Relaxed structures: GaAs0.25Sb0.75/In0.0625Ga0.9375Sb on InAs(110)

Each layer is strained to the substrate's lattice, and an alloy is one quasirandom cell.

A superlattice of the two layers (As8Ga62In2Sb56), relaxed in r2SCAN:
128
Lattice="8.6069 0 0 0 12.172 0 0 0 34.2735" pbc="T T T"
As 2.131 4.526 1.03
Sb 6.472 4.535 1.047
Ga 0.108 6 1.009
Sb 6.475 10.691 1.013
Ga 4.198 12.079 0.997
Ga 0.102 0.004 1.13
Ga 4.191 5.969 1.051
As 2.129 10.685 1.082
Ga 2.069 3.018 3.032
As 0.063 1.491 3.125
Sb 4.266 1.493 3.093
Ga 6.564 2.887 3.116
Sb 0.047 7.64 3.09
Sb 4.248 7.642 3.1
Ga 6.451 9.092 3.086
Ga 2.146 9.278 3.152
Ga 0.111 0.006 5.144
Sb 6.472 4.537 5.203
Sb 2.139 4.554 5.201
Ga 0.014 6.1 5.217
Ga 4.293 6.08 5.204
As 2.135 10.687 5.227
Sb 6.466 10.67 5.205
Ga 4.188 12.106 5.219
Sb 0.048 1.515 7.333
Sb 4.249 1.504 7.349
Ga 6.453 2.984 7.336
Sb 4.259 7.631 7.348
Ga 2.137 9.284 7.332
Ga 2.146 3.118 7.416
Sb 0.047 7.633 7.352
Ga 6.47 9.11 7.351
As 2.133 4.544 9.449
As 2.133 10.684 9.437
Ga 4.2 12.082 9.447
Sb 6.471 4.541 9.458
Ga 0.111 6.019 9.45
Ga 4.189 5.997 9.457
Sb 6.47 10.683 9.455
Ga 0.101 12.165 9.494
Ga 2.065 3.023 11.438
As 0.065 1.489 11.483
Sb 4.263 1.501 11.539
Ga 6.567 2.888 11.53
Sb 0.049 7.636 11.548
Sb 4.247 7.649 11.521
Ga 6.454 9.089 11.533
Ga 2.144 9.282 11.519
Ga 0.105 0.017 13.508
Sb 2.14 4.546 13.616
Sb 6.468 4.54 13.612
Ga 4.296 6.053 13.602
As 2.134 10.692 13.593
Sb 6.471 10.687 13.636
Ga 0.007 6.089 13.68
Ga 4.195 12.105 13.663
Sb 0.016 1.576 15.647
Ga 2.163 9.2 15.626
Sb 4.287 7.604 15.732
Sb 4.286 1.487 15.815
Ga 6.434 3.041 15.773
Ga 2.171 3.065 15.796
Sb 0.016 7.643 15.806
Ga 6.442 9.125 15.771
In 8.604 0.005 17.933
Sb 6.452 4.574 17.943
Ga 4.297 6.122 17.943
Sb 2.238 10.564 17.912
Ga 4.299 0.001 17.996
Sb 2.155 4.574 17.973
Ga 0.007 6.111 17.971
Sb 6.363 10.564 17.979
Ga 2.165 9.108 20.125
Sb 4.308 1.526 20.157
Sb 8.604 1.603 20.206
Ga 2.173 3.078 20.164
Ga 6.436 3.095 20.15
Sb 4.305 7.579 20.157
Sb 8.603 7.603 20.155
Ga 6.439 9.114 20.173
Ga 0.001 0.017 22.312
Ga 4.302 0.01 22.326
Sb 2.164 4.582 22.333
Sb 6.442 4.588 22.325
Ga 0.002 6.096 22.331
Ga 4.3 6.095 22.327
Sb 2.151 10.65 22.298
Sb 6.455 10.654 22.326
Sb 0.003 1.592 24.422
Sb 4.301 1.515 24.503
Ga 2.171 3.074 24.5
Ga 6.436 3.069 24.484
Sb 0.003 7.609 24.499
Sb 4.301 7.587 24.49
Ga 2.165 9.125 24.477
Ga 6.442 9.116 24.482
In 0.002 0.025 26.711
Ga 4.301 0.003 26.675
Sb 2.15 4.558 26.695
Sb 6.457 4.563 26.672
Ga 0.002 6.094 26.67
Ga 4.302 6.088 26.679
Sb 2.234 10.567 26.695
Sb 6.373 10.576 26.674
Sb 4.308 1.52 28.843
Sb 8.602 7.606 28.839
Ga 2.174 3.075 28.898
Ga 6.432 3.092 28.874
Sb 4.309 7.572 28.875
Ga 2.169 9.102 28.898
Ga 6.438 9.117 28.862
Sb 8.602 1.606 28.993
Ga 4.298 0.011 31.011
Ga 0.007 6.102 31.008
Sb 6.453 10.64 31.028
Ga 0.006 0.006 31.086
Sb 2.164 4.592 31.059
Sb 6.442 4.585 31.054
Ga 4.296 6.125 31.069
Sb 2.156 10.646 31.064
Sb 0.036 1.528 33.246
Sb 4.265 1.522 33.175
Ga 6.455 3.008 33.184
Sb 0.039 7.605 33.181
Sb 4.269 7.622 33.241
Ga 6.471 9.104 33.194
Ga 2.149 3.12 33.257
Ga 2.14 9.222 33.32
